Relaxed structures: Cmmm Ta5B6(010) on F-43m BN(100)

5 cells of Ta5B6(010) on 8 of BN(100), with [10-2] along [001]; the film is strained by +2.9% and −1.6% in the plane and +0.0% along its normal. The learned potential PET-MAD placed the film on the substrate, for up to three pairs of terminations. DFT then relaxed up to 6 Å on each side of the interface, with the rest of the substrate held and the rest of the film rigid, and the same atoms of each slab alone.

The interface (124 B, 64 N and 50 Ta atoms), relaxed in r2SCAN+rVV10:
238
Lattice="5.1061 5.1061 0 -5.1061 5.1061 0 0 0 50.4" pbc="T T F"
B -0.003 0.002 7.018
B -2.556 2.555 7.018
B 2.55 2.555 7.018
B -0.002 5.108 7.018
N -0.001 1.27 7.401
N -2.554 3.823 7.401
N -0.001 3.839 7.398
N 2.552 3.823 7.401
N -2.554 6.392 7.398
N -0.001 6.376 7.401
N 2.552 6.392 7.398
N -0.001 8.945 7.398
B -1.276 1.277 8.306
B 1.276 1.277 8.306
B -3.829 3.83 8.306
B -1.277 3.83 8.306
B 1.278 3.831 8.306
B 3.829 3.83 8.306
B -1.276 6.383 8.306
B 1.276 6.383 8.306
N -1.264 2.553 9.213
N 1.264 2.553 9.213
N -3.817 5.106 9.213
N -1.289 5.106 9.213
N 1.289 5.106 9.213
N 3.817 5.106 9.213
N -1.264 7.659 9.213
N 1.264 7.659 9.213
B 0 0 10.12
B -2.553 2.553 10.12
B 0.001 2.554 10.12
B 2.553 2.553 10.12
B -2.552 5.107 10.12
B 0 5.106 10.12
B 2.554 5.107 10.12
B 0.001 7.66 10.12
N 0 1.276 11.01
N -2.553 3.83 11.01
N 0 3.83 11.01
N 2.553 3.83 11.01
N -2.553 6.383 11.01
N 0 6.383 11.01
N 2.553 6.383 11.01
N 0 8.936 11.01
B -1.276 1.276 11.912
B 1.276 1.276 11.912
B -3.83 3.83 11.912
B -1.277 3.83 11.912
B 1.277 3.83 11.912
B 3.83 3.83 11.912
B -1.276 6.383 11.912
B 1.276 6.383 11.912
N -1.277 2.553 12.815
N 1.277 2.553 12.815
N -3.83 5.106 12.815
N -1.277 5.106 12.815
N 1.277 5.106 12.815
N 3.83 5.106 12.815
N -1.276 7.659 12.815
N 1.276 7.659 12.815
B 0 0 13.718
B -2.553 2.553 13.718
B 0 2.553 13.718
B 2.553 2.553 13.718
B -2.553 5.106 13.718
B 0 5.106 13.718
B 2.553 5.106 13.718
B 0 7.659 13.718
N 0 1.276 14.62
N -2.553 3.83 14.62
N 0 3.83 14.62
N 2.553 3.83 14.62
N -2.553 6.383 14.62
N 0 6.383 14.62
N 2.553 6.383 14.62
N 0 8.936 14.62
B -1.276 1.276 15.523
B 1.276 1.276 15.523
B -3.83 3.83 15.523
B -1.277 3.83 15.523
B 1.277 3.83 15.523
B 3.83 3.83 15.523
B -1.276 6.383 15.523
B 1.276 6.383 15.523
N -1.277 2.553 16.426
N 1.277 2.553 16.426
N -3.83 5.106 16.426
N -1.277 5.106 16.426
N 1.277 5.106 16.426
N 3.83 5.106 16.426
N -1.276 7.659 16.426
N 1.276 7.659 16.426
B -0.003 0.006 17.32
B -2.541 2.545 17.334
B -0.004 2.556 17.333
B -2.549 5.1 17.332
B -0.013 5.109 17.331
B 2.562 5.122 17.325
B -0.007 7.64 17.325
B -2.551 7.651 17.32
N 0.01 1.272 18.239
N -2.545 3.822 18.242
N -0.011 3.838 18.232
N 2.56 3.831 18.209
N -2.558 6.374 18.234
N -0.027 6.365 18.228
N 2.578 6.395 18.235
N -0.011 8.944 18.216
B 1.281 1.286 19.116
B 3.819 3.828 19.091
B 1.257 3.889 19.092
B 1.275 6.383 19.138
B 1.294 8.864 19.091
B -1.257 1.298 19.175
B -1.272 3.825 19.209
B -1.291 6.338 19.172
N 1.165 7.66 19.928
N 1.311 2.582 19.991
N 1.372 5.121 19.956
N -1.198 2.518 20.087
N -3.846 5.144 20.105
N -1.332 5.111 20.078
N 3.876 5.092 20.104
N -1.329 7.641 20.082
B 0.011 7.841 20.736
B 0.042 2.673 20.774
B -2.538 4.928 20.828
B 2.51 4.956 20.837
B 2.516 2.863 20.873
B 0.029 9.831 20.851
B 1.585 6.031 22.105
B 0.483 3.019 22.292
B -2.59 4.152 22.262
Ta -1.595 2.109 22.859
Ta -0.521 5.077 22.88
Ta 0.578 8.184 22.94
Ta 2.453 4.058 23.016
Ta -3.591 6.136 23.051
B 4.572 5.12 23.767
B 1.52 6.119 23.836
B -1.549 7.133 23.775
B 0.473 3.088 23.916
B -2.565 4.086 23.889
B -0.024 6.631 24.732
B 2.039 2.538 24.832
B -1.04 3.585 24.819
B -4.13 4.599 24.817
B 3.06 5.624 24.777
Ta -0.031 1.515 25.537
Ta -2.056 5.632 25.545
Ta 2.03 7.65 25.548
Ta -1.037 8.679 25.507
Ta 0.998 4.606 25.562
Ta 2.022 2.552 27.351
Ta -1.041 3.574 27.351
Ta -4.105 4.595 27.351
Ta 3.044 5.616 27.351
Ta -0.02 6.637 27.351
B -0.019 1.53 28.072
B 1.002 4.594 28.072
B -2.062 5.615 28.072
B 2.023 7.658 28.072
B -1.04 8.679 28.072
B -1.552 2.042 29.149
B 2.533 4.084 29.149
B -0.531 5.105 29.149
B -3.594 6.127 29.149
B 0.491 8.169 29.149
Ta 0.491 3.063 29.869
Ta -2.573 4.084 29.869
Ta 4.576 5.105 29.869
Ta 1.512 6.127 29.869
Ta -1.552 7.148 29.869
Ta -1.552 2.042 31.671
Ta 2.533 4.084 31.671
Ta -0.531 5.105 31.671
Ta -3.594 6.127 31.671
Ta 0.491 8.169 31.671
B 0.491 3.062 32.388
B -2.572 4.083 32.388
B 4.576 5.105 32.388
B 1.513 6.126 32.388
B -1.551 7.147 32.388
B 2.023 2.552 33.368
B -1.041 3.574 33.368
B -4.104 4.595 33.368
B 3.044 5.616 33.368
B -0.019 6.637 33.368
Ta -0.019 1.532 34.258
Ta 1.002 4.596 34.258
Ta -2.062 5.617 34.258
Ta 2.023 7.659 34.258
Ta -1.04 8.68 34.258
B 2.023 2.552 35.149
B -1.04 3.574 35.149
B -4.104 4.595 35.149
B 3.045 5.616 35.149
B -0.019 6.637 35.149
B 0.491 3.063 36.129
B -2.573 4.084 36.129
B 4.575 5.105 36.129
B 1.512 6.126 36.129
B -1.552 7.147 36.129
Ta -1.551 2.041 36.846
Ta 2.534 4.084 36.846
Ta -0.53 5.105 36.846
Ta -3.594 6.126 36.846
Ta 0.491 8.169 36.846
Ta 0.49 3.061 38.646
Ta -2.574 4.082 38.646
Ta 4.575 5.104 38.646
Ta 1.511 6.125 38.646
Ta -1.552 7.146 38.646
B -1.552 2.039 39.347
B 2.533 4.082 39.347
B -0.531 5.103 39.347
B -3.594 6.124 39.347
B 0.491 8.167 39.347
B -0.02 1.529 40.457
B 1.001 4.592 40.457
B -2.063 5.613 40.457
B 2.022 7.656 40.457
B -1.041 8.677 40.457
Ta 2.023 2.55 41.115
Ta -1.04 3.571 41.115
Ta -4.104 4.592 41.115
Ta 3.045 5.613 41.115
Ta -0.019 6.635 41.115
Ta -0.018 1.528 43.022
Ta 1.003 4.592 43.022
Ta -2.06 5.613 43.022
Ta 2.024 7.655 43.022
Ta -1.039 8.677 43.022
B 2.024 2.549 43.387
B -1.039 3.57 43.387
B -4.103 4.591 43.387
B 3.046 5.612 43.387
B -0.018 6.634 43.387

The strained slab of Cmmm Ta5B6(010) alone (60 B and 50 Ta atoms), relaxed in r2SCAN+rVV10:
110
Lattice="5.1061 5.1061 0 -5.1061 5.1061 0 0 0 34.56" pbc="T T F"
B 0.413 3.129 6.661
B -2.651 4.15 6.661
B 4.498 5.171 6.661
B 1.434 6.193 6.661
B -1.63 7.214 6.661
Ta -1.63 2.108 7.398
Ta 2.454 4.15 7.398
Ta -0.609 5.171 7.398
Ta -3.673 6.192 7.398
Ta 0.412 8.235 7.398
B 0.412 3.129 8.354
B -2.651 4.15 8.354
B 4.497 5.171 8.354
B 1.434 6.193 8.354
B -1.63 7.214 8.354
B 1.944 2.618 9.314
B -1.119 3.64 9.314
B -4.183 4.661 9.314
B 2.966 5.682 9.314
B -0.098 6.703 9.314
Ta -0.098 1.597 10.047
Ta 0.923 4.661 10.047
Ta -2.14 5.682 10.047
Ta 1.944 7.724 10.047
Ta -1.119 8.745 10.047
Ta 1.944 2.618 11.852
Ta -1.119 3.64 11.852
Ta -4.183 4.661 11.852
Ta 2.966 5.682 11.852
Ta -0.098 6.703 11.852
B -0.097 1.597 12.572
B 0.924 4.66 12.572
B -2.14 5.681 12.572
B 1.945 7.724 12.572
B -1.118 8.745 12.572
B -1.63 2.108 13.649
B 2.455 4.15 13.649
B -0.608 5.172 13.649
B -3.672 6.193 13.649
B 0.413 8.235 13.649
Ta 0.413 3.129 14.369
Ta -2.651 4.15 14.369
Ta 4.498 5.171 14.369
Ta 1.434 6.193 14.369
Ta -1.629 7.214 14.369
Ta -1.63 2.108 16.171
Ta 2.455 4.15 16.171
Ta -0.608 5.171 16.171
Ta -3.672 6.193 16.171
Ta 0.413 8.235 16.171
B 0.413 3.128 16.888
B -2.65 4.149 16.888
B 4.498 5.171 16.888
B 1.435 6.192 16.888
B -1.629 7.213 16.888
B 1.945 2.619 17.869
B -1.118 3.64 17.869
B -4.182 4.661 17.869
B 2.966 5.682 17.869
B -0.097 6.703 17.869
Ta -0.097 1.598 18.758
Ta 0.924 4.662 18.758
Ta -2.139 5.683 18.758
Ta 1.946 7.725 18.758
Ta -1.118 8.746 18.758
B 1.946 2.619 19.649
B -1.118 3.64 19.649
B -4.182 4.661 19.649
B 2.967 5.682 19.649
B -0.097 6.703 19.649
B 0.413 3.129 20.629
B -2.651 4.15 20.629
B 4.498 5.171 20.629
B 1.434 6.192 20.629
B -1.63 7.214 20.629
Ta -1.629 2.107 21.346
Ta 2.456 4.15 21.346
Ta -0.608 5.171 21.346
Ta -3.672 6.192 21.346
Ta 0.413 8.235 21.346
Ta 0.412 3.127 23.146
Ta -2.651 4.148 23.146
Ta 4.497 5.17 23.146
Ta 1.434 6.191 23.146
Ta -1.63 7.212 23.146
B -1.63 2.105 23.847
B 2.455 4.148 23.847
B -0.609 5.169 23.847
B -3.672 6.19 23.847
B 0.413 8.233 23.847
B -0.098 1.595 24.957
B 0.923 4.658 24.957
B -2.141 5.679 24.957
B 1.944 7.722 24.957
B -1.119 8.743 24.957
Ta 1.946 2.616 25.615
Ta -1.118 3.637 25.615
Ta -4.182 4.658 25.615
Ta 2.967 5.679 25.615
Ta -0.097 6.701 25.615
Ta -0.096 1.594 27.522
Ta 0.925 4.658 27.522
Ta -2.138 5.679 27.522
Ta 1.947 7.722 27.522
Ta -1.117 8.743 27.522
B 1.946 2.615 27.887
B -1.117 3.636 27.887
B -4.181 4.657 27.887
B 2.968 5.678 27.887
B -0.096 6.7 27.887

The interface (124 B, 64 N and 50 Ta atoms), relaxed in r2SCAN+rVV10:
238
Lattice="5.1061 5.1061 0 -5.1061 5.1061 0 0 0 50.4" pbc="T T F"
N -0.002 3.834 6.968
N -2.555 6.387 6.968
N 2.551 6.387 6.968
N -0.002 8.94 6.968
B -0.996 3.83 7.921
B 0.99 3.831 7.921
B -3.549 6.383 7.921
B -1.563 6.384 7.921
B 1.557 6.383 7.921
B 3.543 6.384 7.921
B -0.996 8.936 7.921
B 0.99 8.937 7.921
N -1.277 2.553 8.747
N 1.275 2.553 8.746
N -3.83 5.106 8.747
N -1.278 5.106 8.746
N 1.276 5.106 8.747
N 3.828 5.106 8.746
N -1.277 7.659 8.747
N 1.275 7.659 8.746
B 0 0.021 9.67
B 0 2.533 9.671
B -2.553 2.574 9.67
B 2.553 2.574 9.67
B -2.553 5.086 9.671
B 0 5.127 9.67
B 2.553 5.086 9.671
B 0 7.639 9.671
N -0.001 1.276 10.561
N -2.554 3.829 10.561
N -0.001 3.83 10.551
N 2.553 3.829 10.561
N -2.554 6.383 10.551
N -0.001 6.383 10.561
N 2.553 6.383 10.551
N -0.001 8.936 10.551
B -1.276 1.276 11.461
B 1.276 1.276 11.461
B -3.83 3.83 11.461
B -1.277 3.83 11.461
B 1.277 3.83 11.461
B 3.83 3.83 11.461
B -1.276 6.383 11.461
B 1.276 6.383 11.461
N -1.277 2.553 12.363
N 1.277 2.553 12.363
N -3.83 5.106 12.363
N -1.277 5.106 12.363
N 1.277 5.106 12.363
N 3.83 5.106 12.363
N -1.276 7.659 12.363
N 1.276 7.659 12.363
B 0 0 13.266
B -2.553 2.553 13.266
B 0 2.553 13.266
B 2.553 2.553 13.266
B -2.553 5.106 13.266
B 0 5.106 13.266
B 2.553 5.106 13.266
B 0 7.659 13.266
N 0 1.276 14.169
N -2.553 3.83 14.169
N 0 3.83 14.169
N 2.553 3.83 14.169
N -2.553 6.383 14.169
N 0 6.383 14.169
N 2.553 6.383 14.169
N 0 8.936 14.169
B -1.276 1.276 15.071
B 1.276 1.276 15.071
B -3.83 3.83 15.071
B -1.277 3.83 15.071
B 1.277 3.83 15.071
B 3.83 3.83 15.071
B -1.276 6.383 15.071
B 1.276 6.383 15.071
N -1.277 2.553 15.974
N 1.277 2.553 15.974
N -3.83 5.106 15.974
N -1.277 5.106 15.974
N 1.277 5.106 15.974
N 3.83 5.106 15.974
N -1.276 7.659 15.974
N 1.276 7.659 15.974
B 0 0 16.876
B -2.553 2.553 16.876
B 0 2.553 16.876
B 2.553 2.553 16.876
B -2.553 5.106 16.876
B 0 5.106 16.876
B 2.553 5.106 16.876
B 0 7.659 16.876
N -0.008 1.274 17.77
N -2.563 3.819 17.774
N 0.004 3.826 17.775
N 2.555 3.827 17.784
N -2.559 6.394 17.77
N 0.015 6.393 17.773
N 2.546 6.384 17.787
N 0 8.929 17.788
B -1.289 3.833 18.648
B -1.259 6.391 18.646
B 1.262 1.292 18.662
B 1.288 3.839 18.692
B 1.285 6.376 18.719
B 3.816 6.381 18.675
B -1.28 8.927 18.691
B 1.278 8.918 18.695
N -1.278 5.131 19.482
N -1.283 2.528 19.574
N 1.255 2.534 19.607
N -3.814 5.109 19.57
N 1.271 5.101 19.609
N 3.827 5.104 19.585
N -1.267 7.647 19.587
N 1.283 7.665 19.676
B 0.007 0.067 20.312
B -0.037 2.742 20.42
B -0.049 5.042 20.434
B -2.496 5.187 20.424
B -0.029 7.522 20.513
B -2.55 7.583 20.477
B -2.494 2.605 20.592
B 2.542 5.076 20.619
N 2.564 3.727 21.314
N -2.183 4.004 21.317
N -0.2 6.269 21.359
B -0.597 3.776 21.622
N 0.009 0.286 21.666
B 2.64 6.348 21.912
B 0.049 7.357 22.375
B 1.975 3.054 22.521
B -4.107 5.177 22.672
Ta -2.045 6.137 22.701
Ta 3.99 4.127 22.927
Ta 0.906 5.165 22.94
Ta -0.011 2.025 22.988
Ta -3.051 3.142 23.014
Ta 3.031 6.174 24.747
Ta 1.994 3.127 24.799
Ta -1.082 4.147 24.794
Ta -0.05 7.182 24.776
Ta -4.122 5.157 24.871
B -0.041 2.093 25.47
B 4.049 4.135 25.472
B 0.981 5.158 25.472
B -2.087 6.183 25.497
B 1.985 8.21 25.474
B 1.49 1.586 26.498
B -1.579 2.594 26.465
B 2.509 4.648 26.466
B -0.562 5.665 26.47
B 0.459 8.71 26.483
Ta 0.47 3.621 27.373
Ta -2.588 4.635 27.379
Ta 4.545 5.661 27.38
Ta 1.486 6.682 27.367
Ta -1.574 7.707 27.388
B 1.488 1.577 28.256
B -1.576 2.598 28.256
B 2.509 4.641 28.256
B -0.554 5.662 28.256
B 0.467 8.726 28.256
B -0.045 2.087 29.236
B -3.108 3.108 29.236
B 4.04 4.13 29.236
B 0.977 5.151 29.236
B -2.087 6.172 29.236
Ta 1.998 3.109 29.953
Ta -1.065 4.13 29.953
Ta -4.129 5.151 29.953
Ta 3.02 6.172 29.953
Ta -0.044 7.193 29.953
Ta -0.045 2.087 31.755
Ta -3.108 3.109 31.755
Ta 4.04 4.13 31.755
Ta 0.977 5.151 31.755
Ta -2.087 6.172 31.755
B 1.998 3.108 32.476
B -1.065 4.129 32.476
B -4.129 5.151 32.476
B 3.02 6.172 32.476
B -0.044 7.193 32.476
B -0.555 0.556 33.552
B 0.466 3.619 33.552
B -2.598 4.641 33.552
B 1.487 6.683 33.552
B -1.576 7.704 33.552
Ta 1.488 1.577 34.272
Ta -1.576 2.598 34.272
Ta 2.509 4.64 34.272
Ta -0.555 5.662 34.272
Ta 0.466 8.725 34.272
Ta -0.555 0.556 36.074
Ta 0.466 3.619 36.074
Ta -2.598 4.641 36.074
Ta 1.487 6.683 36.074
Ta -1.576 7.704 36.074
B 1.488 1.576 36.792
B -1.576 2.597 36.792
B 2.509 4.64 36.792
B -0.554 5.661 36.792
B 0.467 8.725 36.792
B -0.044 2.088 37.772
B -3.108 3.109 37.772
B 4.041 4.13 37.772
B 0.977 5.151 37.772
B -2.086 6.173 37.772
Ta 1.999 3.11 38.662
Ta -1.065 4.131 38.662
Ta -4.129 5.152 38.662
Ta 3.02 6.173 38.662
Ta -0.044 7.194 38.662
B -0.044 2.087 39.533
B -3.107 3.108 39.533
B 4.041 4.129 39.533
B 0.978 5.15 39.533
B -2.086 6.172 39.533
B 1.489 1.575 40.557
B -1.575 2.597 40.557
B 2.51 4.639 40.557
B -0.554 5.66 40.557
B 0.467 8.724 40.557
Ta -0.552 0.554 41.207
Ta 0.469 3.618 41.207
Ta -2.595 4.639 41.207
Ta 1.49 6.682 41.207
Ta -1.574 7.703 41.207
Ta 1.491 1.574 43.102
Ta -1.573 2.595 43.102
Ta 2.512 4.638 43.102
Ta -0.552 5.659 43.102
Ta 0.469 8.723 43.102
B -0.552 0.552 43.475
B 0.469 3.616 43.475
B -2.594 4.637 43.475
B 1.491 6.68 43.475
B -1.573 7.701 43.475

The strained slab of Cmmm Ta5B6(010) alone (60 B and 50 Ta atoms), relaxed in r2SCAN+rVV10:
110
Lattice="5.1061 5.1061 0 -5.1061 5.1061 0 0 0 34.56" pbc="T T F"
B 2.068 3.003 6.755
B -0.996 4.025 6.755
B -4.059 5.046 6.755
B 3.089 6.067 6.755
B 0.025 7.088 6.755
Ta 0.026 1.982 7.155
Ta 1.047 5.046 7.155
Ta -2.017 6.067 7.155
Ta 2.068 8.11 7.155
Ta -0.996 9.131 7.155
Ta 2.068 3.003 9.072
Ta -0.996 4.025 9.072
Ta -4.059 5.046 9.072
Ta 3.089 6.067 9.072
Ta 0.025 7.088 9.072
B 0.025 1.982 9.704
B 1.047 5.046 9.704
B -2.017 6.067 9.704
B 2.068 8.11 9.704
B -0.996 9.131 9.704
B -1.507 2.493 10.743
B 2.578 4.535 10.743
B -0.485 5.557 10.743
B -3.549 6.578 10.743
B 0.536 8.62 10.743
Ta 0.536 3.514 11.641
Ta -2.528 4.535 11.641
Ta 4.621 5.557 11.641
Ta 1.557 6.578 11.641
Ta -1.507 7.599 11.641
B -1.506 2.493 12.518
B 2.578 4.536 12.518
B -0.485 5.557 12.518
B -3.549 6.578 12.518
B 0.536 8.621 12.518
B 0.024 1.982 13.498
B 1.046 5.046 13.498
B -2.018 6.067 13.498
B 2.067 8.11 13.498
B -0.997 9.131 13.498
Ta 2.067 3.004 14.215
Ta -0.996 4.025 14.215
Ta -4.06 5.046 14.215
Ta 3.089 6.067 14.215
Ta 0.025 7.088 14.215
Ta 0.024 1.983 16.017
Ta 1.046 5.046 16.017
Ta -2.018 6.067 16.017
Ta 2.067 8.11 16.017
Ta -0.997 9.131 16.017
B 2.068 3.003 16.738
B -0.996 4.024 16.738
B -4.06 5.046 16.738
B 3.089 6.067 16.738
B 0.025 7.088 16.738
B 0.535 3.514 17.814
B -2.529 4.536 17.814
B 4.62 5.557 17.814
B 1.556 6.578 17.814
B -1.507 7.599 17.814
Ta -1.507 2.493 18.534
Ta 2.578 4.535 18.534
Ta -0.486 5.557 18.534
Ta -3.55 6.578 18.534
Ta 0.535 8.62 18.534
Ta 0.535 3.514 20.336
Ta -2.529 4.536 20.336
Ta 4.62 5.557 20.336
Ta 1.556 6.578 20.336
Ta -1.507 7.599 20.336
B -1.507 2.493 21.053
B 2.578 4.535 21.053
B -0.485 5.556 21.053
B -3.549 6.577 21.053
B 0.536 8.62 21.053
B 0.025 1.983 22.034
B 1.046 5.046 22.034
B -2.017 6.068 22.034
B 2.068 8.11 22.034
B -0.996 9.131 22.034
Ta 2.068 3.005 22.923
Ta -0.996 4.026 22.923
Ta -4.059 5.047 22.923
Ta 3.089 6.068 22.923
Ta 0.025 7.09 22.923
B 0.026 1.982 23.795
B 1.047 5.045 23.795
B -2.017 6.067 23.795
B 2.068 8.109 23.795
B -0.996 9.13 23.795
B -1.506 2.492 24.819
B 2.579 4.534 24.819
B -0.485 5.555 24.819
B -3.548 6.577 24.819
B 0.537 8.619 24.819
Ta 0.538 3.513 25.469
Ta -2.526 4.535 25.469
Ta 4.623 5.556 25.469
Ta 1.559 6.577 25.469
Ta -1.504 7.598 25.469
Ta -1.504 2.49 27.363
Ta 2.581 4.533 27.363
Ta -0.483 5.554 27.363
Ta -3.546 6.575 27.363
Ta 0.539 8.618 27.363
B 0.539 3.511 27.737
B -2.525 4.532 27.737
B 4.624 5.554 27.737
B 1.56 6.575 27.737
B -1.504 7.596 27.737

The interface (124 B, 64 N and 50 Ta atoms), relaxed in r2SCAN+rVV10:
238
Lattice="5.1061 5.1061 0 -5.1061 5.1061 0 0 0 50.4" pbc="T T F"
N -0.002 3.834 6.937
N -2.555 6.387 6.937
N 2.551 6.387 6.937
N -0.002 8.94 6.937
B -0.996 3.83 7.891
B 0.99 3.831 7.891
B -3.549 6.383 7.891
B -1.563 6.384 7.891
B 1.557 6.383 7.891
B 3.543 6.384 7.891
B -0.996 8.936 7.891
B 0.99 8.937 7.891
N -1.277 2.553 8.716
N 1.275 2.553 8.716
N -3.83 5.106 8.716
N -1.278 5.106 8.716
N 1.276 5.106 8.716
N 3.828 5.106 8.716
N -1.277 7.659 8.716
N 1.275 7.659 8.716
B 0 0.021 9.64
B 0 2.533 9.64
B -2.553 2.574 9.64
B 2.553 2.574 9.64
B -2.553 5.086 9.64
B 0 5.127 9.64
B 2.553 5.086 9.64
B 0 7.639 9.64
N -0.001 1.276 10.531
N -2.554 3.829 10.531
N -0.001 3.83 10.521
N 2.553 3.829 10.531
N -2.554 6.383 10.521
N -0.001 6.383 10.531
N 2.553 6.383 10.521
N -0.001 8.936 10.521
B -1.276 1.276 11.43
B 1.276 1.276 11.43
B -3.83 3.83 11.43
B -1.277 3.83 11.43
B 1.277 3.83 11.43
B 3.83 3.83 11.43
B -1.276 6.383 11.43
B 1.276 6.383 11.43
N -1.277 2.553 12.333
N 1.277 2.553 12.333
N -3.83 5.106 12.333
N -1.277 5.106 12.333
N 1.277 5.106 12.333
N 3.83 5.106 12.333
N -1.276 7.659 12.333
N 1.276 7.659 12.333
B 0 0 13.235
B -2.553 2.553 13.235
B 0 2.553 13.235
B 2.553 2.553 13.235
B -2.553 5.106 13.235
B 0 5.106 13.235
B 2.553 5.106 13.235
B 0 7.659 13.235
N 0 1.276 14.138
N -2.553 3.83 14.138
N 0 3.83 14.138
N 2.553 3.83 14.138
N -2.553 6.383 14.138
N 0 6.383 14.138
N 2.553 6.383 14.138
N 0 8.936 14.138
B -1.276 1.276 15.041
B 1.276 1.276 15.041
B -3.83 3.83 15.041
B -1.277 3.83 15.041
B 1.277 3.83 15.041
B 3.83 3.83 15.041
B -1.276 6.383 15.041
B 1.276 6.383 15.041
N -1.277 2.553 15.943
N 1.277 2.553 15.943
N -3.83 5.106 15.943
N -1.277 5.106 15.943
N 1.277 5.106 15.943
N 3.83 5.106 15.943
N -1.276 7.659 15.943
N 1.276 7.659 15.943
B 0 0 16.846
B -2.553 2.553 16.846
B 0 2.553 16.846
B 2.553 2.553 16.846
B -2.553 5.106 16.846
B 0 5.106 16.846
B 2.553 5.106 16.846
B 0 7.659 16.846
N 0.018 1.278 17.74
N -0.016 6.381 17.741
N 2.555 6.383 17.729
N -2.559 3.832 17.751
N 0.001 3.83 17.752
N 2.562 3.828 17.751
N -2.554 6.383 17.762
N 0.003 8.935 17.756
B -1.262 1.28 18.608
B 1.264 6.377 18.606
B -3.829 3.833 18.668
B -1.288 3.82 18.653
B 1.29 3.841 18.653
B -3.814 6.388 18.67
B -1.293 6.374 18.667
B -1.274 8.935 18.666
N -1.244 2.53 19.52
N 1.243 5.129 19.522
N 3.808 5.13 19.529
N 1.297 7.635 19.524
N 1.316 2.591 19.58
N -3.857 5.108 19.598
N -1.316 5.069 19.582
N -1.248 7.657 19.592
B -0.072 0.161 20.385
B 0.046 2.45 20.37
B -0.047 5.206 20.378
B 2.507 5.233 20.427
B 0.071 7.496 20.377
B 2.597 7.532 20.426
B 2.589 2.624 20.576
B -2.587 5.034 20.578
N 0.024 1.299 21.237
N -2.595 3.682 21.239
N 2.594 3.975 21.239
N -0.021 6.367 21.236
B -2.553 6.382 21.973
B -0.523 2.234 22.239
B 0.513 5.419 22.233
B 3.609 4.275 22.269
B 1.499 8.488 22.273
Ta 1.571 3.394 23.068
Ta -1.569 4.259 23.065
Ta -4.654 5.355 23.076
Ta 2.554 6.381 23.121
Ta -0.453 7.407 23.079
B -2.554 6.38 23.784
B -0.468 2.277 23.945
B 0.469 5.377 23.941
B 3.56 4.316 23.963
B 1.548 8.445 23.964
B 1.02 1.786 24.915
B -2.039 2.802 24.931
B 2.041 4.852 24.931
B -1.02 5.869 24.914
B 0.001 8.933 24.924
Ta 0.001 3.828 25.619
Ta -3.055 4.869 25.603
Ta 4.09 5.86 25.647
Ta 1.017 6.901 25.646
Ta -2.051 7.892 25.603
Ta 1.022 1.785 27.439
Ta -2.042 2.806 27.439
Ta 2.043 4.848 27.439
Ta -1.021 5.87 27.439
Ta 0 8.933 27.439
B 0.001 3.827 28.16
B -3.062 4.848 28.16
B 4.086 5.869 28.16
B 1.023 6.89 28.16
B -2.041 7.912 28.16
B 1.532 3.317 29.236
B -1.531 4.338 29.236
B -4.595 5.359 29.236
B 2.554 6.38 29.236
B -0.51 7.402 29.236
Ta -0.51 2.295 29.956
Ta 3.575 4.338 29.956
Ta 0.512 5.359 29.956
Ta -2.552 6.38 29.956
Ta 1.533 8.423 29.956
Ta 1.532 3.316 31.758
Ta -1.531 4.338 31.758
Ta -4.595 5.359 31.758
Ta 2.554 6.38 31.758
Ta -0.51 7.401 31.758
B -0.509 2.295 32.476
B 3.576 4.337 32.476
B 0.512 5.358 32.476
B -2.552 6.38 32.476
B 1.533 8.422 32.476
B 1.022 1.785 33.456
B -2.041 2.806 33.456
B 2.044 4.848 33.456
B -1.02 5.87 33.456
B 0.001 8.933 33.456
Ta 0.002 3.828 34.346
Ta -3.062 4.849 34.346
Ta 4.086 5.87 34.346
Ta 1.023 6.892 34.346
Ta -2.041 7.913 34.346
B 1.023 1.785 35.237
B -2.041 2.806 35.237
B 2.044 4.848 35.237
B -1.02 5.87 35.237
B 0.001 8.933 35.237
B -0.51 2.295 36.217
B 3.575 4.337 36.217
B 0.511 5.359 36.217
B -2.553 6.38 36.217
B 1.532 8.422 36.217
Ta 1.533 3.316 36.934
Ta -1.531 4.338 36.934
Ta -4.594 5.359 36.934
Ta 2.554 6.38 36.934
Ta -0.51 7.401 36.934
Ta -0.511 2.293 38.733
Ta 3.574 4.336 38.733
Ta 0.511 5.357 38.733
Ta -2.553 6.378 38.733
Ta 1.532 8.421 38.733
B 1.532 3.314 39.434
B -1.531 4.335 39.434
B -4.595 5.357 39.434
B 2.554 6.378 39.434
B -0.51 7.399 39.434
B 0 3.825 40.545
B -3.063 4.846 40.545
B 4.085 5.867 40.545
B 1.022 6.888 40.545
B -2.042 7.91 40.545
Ta 1.023 1.782 41.202
Ta -2.041 2.803 41.202
Ta 2.044 4.846 41.202
Ta -1.02 5.867 41.202
Ta 0.002 8.931 41.202
Ta 0.003 3.824 43.109
Ta -3.061 4.845 43.109
Ta 4.088 5.867 43.109
Ta 1.024 6.888 43.109
Ta -2.04 7.909 43.109
B 1.024 1.781 43.475
B -2.04 2.802 43.475
B 2.045 4.845 43.475
B -1.019 5.866 43.475
B 0.003 8.93 43.475
